Relaxed structures: R-3m TlBiS2(10-14) on F-43m InP(110)

2 cells of TlBiS2(10-14) on 3 of InP(110), with [1-210] along [1-10]; the film is strained by +1.5% and +1.0% in the plane and −0.2% along its normal. The learned potential PET-MAD placed the film on the substrate, for up to three pairs of terminations. DFT then relaxed up to 6 Å on each side of the interface, with the rest of the substrate held and the rest of the film rigid, and the same atoms of each slab alone.

The interface (16 Bi, 33 In, 33 P, 32 S and 16 Tl atoms), relaxed in r2SCAN+rVV10:
130
Lattice="4.162 0 0 0 17.658 0 0 0 60.48" pbc="T T F"
P 2.079 4.235 7.894
P 2.079 10.121 7.894
P 2.079 16.007 7.894
In 4.16 5.468 8.556
In 4.16 11.354 8.556
In 4.16 17.24 8.556
In 2.084 2.93 10.115
In 2.084 8.816 10.115
In 2.084 14.702 10.115
P 0.002 1.466 10.215
P 0.002 7.352 10.215
P 0.002 13.238 10.215
P 2.082 4.383 12.249
P 2.082 10.269 12.249
P 2.082 16.155 12.249
In 0.002 5.865 12.309
In 0.002 11.752 12.309
In 0.002 17.637 12.309
P 0 1.472 14.355
In 2.081 2.943 14.355
P 0 7.357 14.355
In 2.081 8.829 14.355
P 0 13.243 14.355
In 2.081 14.715 14.355
In 0 0 16.436
P 2.081 4.415 16.436
In 0 5.886 16.436
P 2.081 10.3 16.436
In 0 11.772 16.436
P 2.081 16.186 16.436
P 0 1.472 18.517
In 2.081 2.943 18.517
P 0 7.357 18.517
In 2.081 8.829 18.517
P 0 13.243 18.517
In 2.081 14.715 18.517
In 0 0 20.598
P 2.081 4.415 20.598
In 0 5.886 20.598
P 2.081 10.3 20.598
In 0 11.772 20.598
P 2.081 16.186 20.598
P 0 1.472 22.679
In 2.081 2.943 22.679
P 0 7.357 22.679
In 2.081 8.829 22.679
P 0 13.243 22.679
In 2.081 14.715 22.679
P 2.08 4.409 24.73
In 4.161 5.83 24.704
P 2.08 10.337 24.736
In 4.161 0.012 24.765
In 4.161 11.811 24.81
P 2.08 16.162 24.803
In 2.079 8.666 26.638
P 4.16 1.64 26.733
P 4.16 7.265 26.777
In 2.079 3.093 26.915
In 2.078 14.71 26.926
P 4.159 13.203 27.008
In 4.157 0.057 28.659
P 2.079 9.992 28.766
In 4.16 11.383 28.844
P 2.076 16.286 28.93
P 2.078 4.484 29.04
In 4.159 5.929 28.962
Tl 2.076 13.546 30.75
S 4.155 1.362 30.9
S 4.159 7.293 31.137
Bi 2.077 9.184 31.365
S 4.159 11.255 31.462
Tl 2.073 3.457 31.645
Bi 2.074 17.196 31.672
S 4.156 15.347 31.926
S 2.073 0.023 34.397
Tl 4.152 2.567 34.524
S 2.073 8.83 34.505
Tl 4.151 11.366 34.516
Bi 4.151 15.659 34.648
Bi 4.145 6.964 34.681
S 2.072 13.768 34.729
S 2.074 4.982 34.807
S 4.152 6.932 37.407
S 4.152 15.761 37.407
Bi 2.07 4.986 37.546
Bi 2.07 13.815 37.546
Tl 2.069 0.566 37.551
Tl 2.069 9.395 37.551
S 4.152 3.044 37.686
S 4.152 11.873 37.686
S 2.071 4.99 40.387
S 2.071 13.819 40.387
Bi 4.151 3.045 40.526
Tl 4.15 7.454 40.531
Bi 4.151 11.874 40.526
Tl 4.15 16.283 40.531
S 2.071 1.102 40.666
S 2.071 9.931 40.666
S 4.152 3.049 43.368
S 4.152 11.878 43.368
Bi 2.07 1.103 43.507
Tl 2.069 5.512 43.511
Bi 2.07 9.932 43.507
Tl 2.069 14.341 43.511
S 4.152 7.99 43.646
S 4.152 16.819 43.646
S 2.071 1.107 46.348
S 2.071 9.936 46.348
Tl 4.15 3.57 46.492
Bi 4.151 7.99 46.487
Tl 4.15 12.4 46.492
Bi 4.151 16.819 46.487
S 2.071 6.048 46.627
S 2.071 14.877 46.627
S 4.153 8.086 49.422
S 4.153 16.915 49.422
Tl 2.074 1.708 49.486
Tl 2.074 10.537 49.486
Bi 2.071 6.198 49.608
Bi 2.071 15.027 49.608
S 4.156 4.167 49.737
S 4.156 12.996 49.737
Bi 4.147 4.03 52.325
S 2.066 6.153 52.274
Bi 4.147 12.859 52.325
S 2.066 14.982 52.274
S 2.065 2.251 52.438
S 2.065 11.08 52.438
Tl 4.152 8.487 52.578
Tl 4.152 17.316 52.578

The strained slab of R-3m TlBiS2(10-14) alone (16 Bi, 32 S and 16 Tl atoms), relaxed in r2SCAN+rVV10:
64
Lattice="4.162 0 0 0 17.658 0 0 0 34.56" pbc="T T F"
Tl 2.068 4.504 6.774
Tl 2.068 13.333 6.773
S 4.151 1.913 6.886
S 4.151 10.742 6.886
Bi 2.062 0.12 6.99
S 4.153 6.841 7.035
Bi 2.062 8.948 6.99
S 4.153 15.671 7.035
S 2.07 8.802 9.592
S 2.07 17.631 9.592
Bi 4.151 6.789 9.711
Bi 4.151 15.618 9.711
Tl 4.151 2.45 9.831
Tl 4.151 11.279 9.831
S 2.071 4.885 9.88
S 2.071 13.714 9.88
S 4.153 6.938 12.671
S 4.153 15.767 12.671
Tl 2.069 0.572 12.815
Bi 2.07 4.992 12.81
Tl 2.069 9.401 12.815
Bi 2.07 13.821 12.81
S 4.152 3.05 12.95
S 4.152 11.879 12.95
S 2.071 4.996 15.651
S 2.071 13.825 15.651
Bi 4.151 3.051 15.79
Tl 4.15 7.46 15.795
Bi 4.151 11.88 15.79
Tl 4.15 16.289 15.795
S 2.071 1.108 15.93
S 2.071 9.937 15.93
S 4.153 3.055 18.632
S 4.153 11.884 18.632
Bi 2.07 1.109 18.771
Tl 2.069 5.518 18.776
Bi 2.07 9.938 18.771
Tl 2.069 14.347 18.776
S 4.152 7.996 18.91
S 4.152 16.825 18.91
S 2.071 1.113 21.612
S 2.071 9.942 21.612
Tl 4.15 3.576 21.756
Bi 4.151 7.996 21.751
Tl 4.15 12.405 21.756
Bi 4.151 16.825 21.751
S 2.071 6.054 21.891
S 2.071 14.883 21.891
S 4.154 8.092 24.686
S 4.154 16.921 24.686
Tl 2.074 1.714 24.75
Tl 2.074 10.543 24.75
Bi 2.071 6.204 24.872
Bi 2.071 15.033 24.872
S 4.156 4.173 25.001
S 4.156 13.002 25.001
S 2.067 6.159 27.538
S 2.067 14.988 27.538
Bi 4.147 4.036 27.589
Bi 4.147 12.865 27.589
S 2.065 2.257 27.702
S 2.065 11.086 27.702
Tl 4.152 8.493 27.842
Tl 4.152 17.322 27.842
